Relaxed point defects in NbPSe (Immm)

Each is one defect in a periodic cell, named by the atoms that it adds and removes. Nearby atoms may have rearranged, and its site needn't be the most stable one. Unless it was free, the lattice is the bulk crystal's, which may come from another functional.

One Se vacancy (Nb18P18Se17), relaxed in r2SCAN+rVV10:
53
Lattice="-10.4934 0 0 5.2467 -7.2389 -6.1979 -5.2467 -7.2389 6.1979" pbc="T T T"
Se -6.958 -7.239 -3.567
Se -0.038 -7.239 -3.567
Se -5.188 -9.568 -2.686
Se -1.808 -9.568 -2.686
Se 1.749 -9.638 -2.652
Se -5.188 -4.91 -2.686
Se -1.808 -4.91 -2.686
Se 1.749 -4.84 -2.652
Nb -8.745 -12.087 -1.471
Nb -8.745 -2.391 -1.471
Nb -5.259 -12.029 -1.443
Nb -1.737 -12.029 -1.443
Nb -8.745 -7.239 -1.448
Nb -5.27 -7.239 -1.379
Nb -1.726 -7.239 -1.379
Nb -5.259 -2.449 -1.443
Nb -1.737 -2.449 -1.443
P -3.498 -13.334 -0.002
P -7.002 -10.775 -0.029
P -3.498 -10.793 -0.001
P 0.006 -10.775 -0.029
P -6.993 -8.509 0.002
P -3.498 -8.51 -0.02
P -0.003 -8.509 0.002
P -6.993 -5.969 0.002
P -3.498 -5.968 -0.02
P -0.003 -5.969 0.002
P -7.002 -3.703 -0.029
P -3.498 -3.684 -0.001
P 0.006 -3.703 -0.029
P -3.498 -1.144 -0.002
P -10.436 -13.332 0.05
P -7.053 -13.332 0.05
P -10.436 -1.146 0.05
P -7.053 -1.146 0.05
Nb -5.263 -12.073 1.438
Nb -1.732 -12.073 1.438
Nb -8.745 -11.921 1.402
Nb -8.745 -2.557 1.402
Nb -5.263 -2.405 1.438
Nb -1.732 -2.405 1.438
Nb -8.745 -7.239 1.458
Nb -5.228 -7.239 1.47
Nb -1.767 -7.239 1.47
Se -12.227 -9.668 2.638
Se -5.262 -9.668 2.638
Se -12.227 -4.81 2.638
Se -5.262 -4.81 2.638
Se -8.745 -9.631 2.675
Se -8.745 -4.847 2.675
Se -3.498 -7.239 3.546
Se -10.508 -7.239 3.582
Se -6.981 -7.239 3.582
